Relaxed surfaces of Ca10P6O26Ag (P-3)

Miller indices refer to the conventional cell with roughly a = 9.4 Å, c = 7.0 Å. A slab's termination, or an adsorbate's site, needn't be the most stable one. Unless it was free, the lattice is the bulk crystal's, which may come from another functional.

A (0001) slab with H added as an adsorbate (2 Ag, 20 Ca, 1 H, 52 O and 12 P atoms, net moment 1 μB), relaxed in r2SCAN with the first 26 atoms held:
87
Lattice="9.3619 0 0 -4.6809 8.1076 0 0 0 28.8504" pbc="T T F"
Ca -0.01 5.406 6.639
O 0.578 3.078 6.733
O -2.321 6.057 6.738
O 1.717 7.079 6.737
O 9.349 0.001 7.699
O 5.834 1.223 7.848
O 2.814 2.44 7.836
O 5.374 4.443 7.85
Ca 2.314 0.074 7.902
Ca 8.128 1.977 7.903
Ca 3.574 6.057 7.911
P 1.477 3.164 7.991
P -2.692 5.24 8
P 1.189 7.809 7.996
O -1.459 4.322 8.249
O 1.657 4.691 8.237
O -0.226 7.204 8.232
O 0.693 2.596 9.2
O -2.79 6.21 9.203
O 2.064 7.405 9.209
Ca 4.67 2.696 9.354
Ag -0.002 0.003 9.722
Ca -0.002 5.41 9.881
O 2.624 0.627 10.219
O 7.517 1.953 10.227
O 3.9 5.537 10.231
O 4.921 0.995 11.147
O 3.09 3.347 11.163
O 6.052 3.767 11.154
P 3.58 0.272 11.371
P 7.343 2.958 11.381
P 3.124 4.873 11.384
O -0.79 3.886 11.51
O 1.695 5.444 11.493
O -0.908 6.853 11.486
Ca 2.335 8.046 11.543
Ca 1.118 2.065 11.575
Ca -3.467 6.109 11.555
O 0.006 0.005 11.727
O 2.98 0.831 12.684
O 7.148 2.144 12.682
O 3.912 5.126 12.689
Ca 4.674 2.695 13.056
Ca 0.008 5.439 13.255
O 1.691 7.343 13.632
O -2.575 5.997 13.687
O 0.805 2.77 13.767
Ca 2.277 0.09 14.8
Ca 8.133 1.915 14.799
O 5.523 4.132 14.839
Ca 3.589 6.083 14.832
O 5.518 1.26 14.88
O 3.017 2.694 14.949
O -1.305 4.267 14.939
O 1.6 4.825 14.933
P -2.624 5.063 14.909
P 1.029 7.844 14.932
O 4.672 8.089 14.901
P 1.597 3.286 14.987
O -0.315 7.104 15.084
O 1.943 7.441 16.097
O -2.652 5.922 16.186
O 0.849 2.895 16.281
Ca 4.752 2.731 16.561
Ca -0.12 5.297 16.796
Ag 0.077 0.166 16.905
O 7.243 2.061 17.144
O 3.942 5.03 17.068
O 2.68 0.884 17.246
O 4.943 0.851 18.207
O 1.683 5.451 18.207
Ca -3.403 6.051 18.321
Ca 2.229 7.886 18.265
P 3.497 0.293 18.416
P 3.143 5.037 18.394
O -1.199 6.876 18.429
Ca 1.304 2.388 18.527
P 7.354 2.802 18.494
O -0.716 3.598 18.602
O 6.104 3.747 18.597
O 0.467 0.268 18.941
O 3.218 3.594 18.968
O 3.807 6.053 19.335
O 7.146 1.769 19.638
H 4.504 8.105 19.6
O 3.068 0.935 19.752
Ca 4.843 2.351 19.965

A (0001) slab with H added as an adsorbate (2 Ag, 20 Ca, 1 H, 52 O and 12 P atoms, net moment 1 μB), relaxed in r2SCAN with the first 26 atoms held:
87
Lattice="9.3619 0 0 -4.6809 8.1076 0 0 0 28.8504" pbc="T T F"
Ca -0.01 5.406 6.639
O 0.578 3.078 6.733
O -2.321 6.057 6.738
O 1.717 7.079 6.737
O 9.349 0.001 7.699
O 5.834 1.223 7.848
O 2.814 2.44 7.836
O 5.374 4.443 7.85
Ca 2.314 0.074 7.902
Ca 8.128 1.977 7.903
Ca 3.574 6.057 7.911
P 1.477 3.164 7.991
P -2.692 5.24 8
P 1.189 7.809 7.996
O -1.459 4.322 8.249
O 1.657 4.691 8.237
O -0.226 7.204 8.232
O 0.693 2.596 9.2
O -2.79 6.21 9.203
O 2.064 7.405 9.209
Ca 4.67 2.696 9.354
Ag -0.002 0.003 9.722
Ca -0.002 5.41 9.881
O 2.624 0.627 10.219
O 7.517 1.953 10.227
O 3.9 5.537 10.231
O 3.089 3.345 11.15
O 6.039 3.766 11.143
O 4.918 0.994 11.162
P 3.573 0.27 11.378
P 7.335 2.965 11.371
P 3.122 4.869 11.378
O -0.806 3.901 11.496
O 1.695 5.443 11.494
O -0.912 6.852 11.497
Ca 2.335 8.045 11.545
Ca 1.12 2.066 11.551
Ca -3.462 6.112 11.564
O 0.002 0.005 11.729
O 2.965 0.835 12.684
O 7.143 2.162 12.68
O 3.908 5.108 12.69
Ca 4.672 2.7 13.031
Ca 0.007 5.4 13.27
O 1.719 7.306 13.649
O 0.819 2.933 13.683
O -2.569 5.981 13.706
O 9.345 0.006 14.808
Ca 2.254 0.067 14.811
O 5.533 1.243 14.843
Ca 8.179 1.95 14.764
Ca 3.598 6.118 14.801
O 3.007 2.672 14.915
O 5.504 4.187 14.904
P 1.018 7.825 14.919
P 1.599 3.289 14.968
O -1.312 4.29 15.03
P -2.623 5.101 14.97
O -0.333 7.099 15.042
O 1.635 4.825 15.072
O 1.86 7.404 16.134
O 0.798 2.777 16.177
O -2.643 6.004 16.214
Ca 4.76 2.69 16.478
Ag 9.301 0.086 16.854
Ca -0.039 5.375 16.851
O 7.328 1.944 17.107
O 2.552 0.669 17.23
O 4.008 5.596 17.22
O 4.857 0.954 18.145
O 3.136 3.43 18.123
O 6.137 3.772 18.295
Ca 2.131 7.961 18.276
P 3.462 0.314 18.421
Ca 1.219 2.228 18.369
P 7.365 2.817 18.381
P 3.229 4.964 18.391
Ca -3.378 6.089 18.417
O -0.697 3.607 18.497
O 1.836 5.59 18.502
O -1.108 6.904 18.576
O 0.122 0.065 18.984
O 7.084 1.895 19.598
H 8.925 0.435 19.678
O 2.962 1.065 19.679
O 4.083 5.075 19.674
Ca 4.686 2.712 19.771

A (0001) slab (2 Ag, 20 Ca, 52 O and 12 P atoms), relaxed in r2SCAN with the first 26 atoms held:
86
Lattice="9.3619 0 0 -4.6809 8.1076 0 0 0 28.8504" pbc="T T F"
Ca -0.01 5.406 6.639
O 0.578 3.078 6.733
O -2.321 6.057 6.738
O 1.717 7.079 6.737
O 9.349 0.001 7.699
O 5.834 1.223 7.848
O 2.814 2.44 7.836
O 5.374 4.443 7.85
Ca 2.314 0.074 7.902
Ca 8.128 1.977 7.903
Ca 3.574 6.057 7.911
P 1.477 3.164 7.991
P -2.692 5.24 8
P 1.189 7.809 7.996
O -1.459 4.322 8.249
O 1.657 4.691 8.237
O -0.226 7.204 8.232
O 0.693 2.596 9.2
O -2.79 6.21 9.203
O 2.064 7.405 9.209
Ca 4.67 2.696 9.354
Ag -0.002 0.003 9.722
Ca -0.002 5.41 9.881
O 2.624 0.627 10.219
O 7.517 1.953 10.227
O 3.9 5.537 10.231
O 4.925 0.996 11.149
O 3.08 3.344 11.141
O 6.033 3.766 11.133
P 3.582 0.269 11.368
P 7.334 2.971 11.366
P 3.115 4.868 11.373
O -0.812 3.91 11.49
O 1.694 5.448 11.499
O -0.901 6.854 11.493
Ca 1.112 2.072 11.562
Ca -3.454 6.107 11.567
Ca 2.334 8.039 11.568
O 0.005 0.002 11.723
O 2.981 0.836 12.677
O 7.14 2.174 12.679
O 3.905 5.1 12.684
Ca 4.679 2.702 13.022
Ca -0.007 5.405 13.329
O 0.765 3.007 13.669
O -2.468 5.933 13.671
O 1.692 7.272 13.672
O 4.669 8.106 14.628
Ca 2.339 0.068 14.781
Ca 8.125 2 14.783
Ca 3.56 6.036 14.789
O 5.572 1.253 14.858
O 2.977 2.658 14.853
O 5.484 4.198 14.86
P 1.556 3.239 14.98
P -2.662 5.136 14.985
P 1.09 7.838 14.982
O -1.362 4.341 15.217
O 1.592 4.763 15.209
O -0.251 7.111 15.202
O 0.771 2.573 16.122
O -2.844 6.154 16.123
O 2.05 7.483 16.13
Ca 4.673 2.697 16.469
Ag 9.358 -0.001 16.628
Ca -0.001 5.41 16.997
O 2.606 0.702 17.142
O 7.46 1.899 17.148
O 3.978 5.51 17.15
O 4.896 0.902 18.118
O 3.014 3.416 18.114
O 6.129 3.785 18.105
P 3.481 0.297 18.355
Ca 1.096 2.051 18.441
P 7.362 2.868 18.352
P 3.193 4.943 18.359
Ca -3.459 6.13 18.447
Ca 2.357 8.033 18.447
O -0.704 3.666 18.503
O 1.855 5.667 18.512
O -1.164 6.884 18.503
O 0.004 -0.001 18.651
O 2.953 1.028 19.613
O 6.992 2.049 19.614
O 4.09 5.031 19.618
Ca 4.68 2.702 19.711
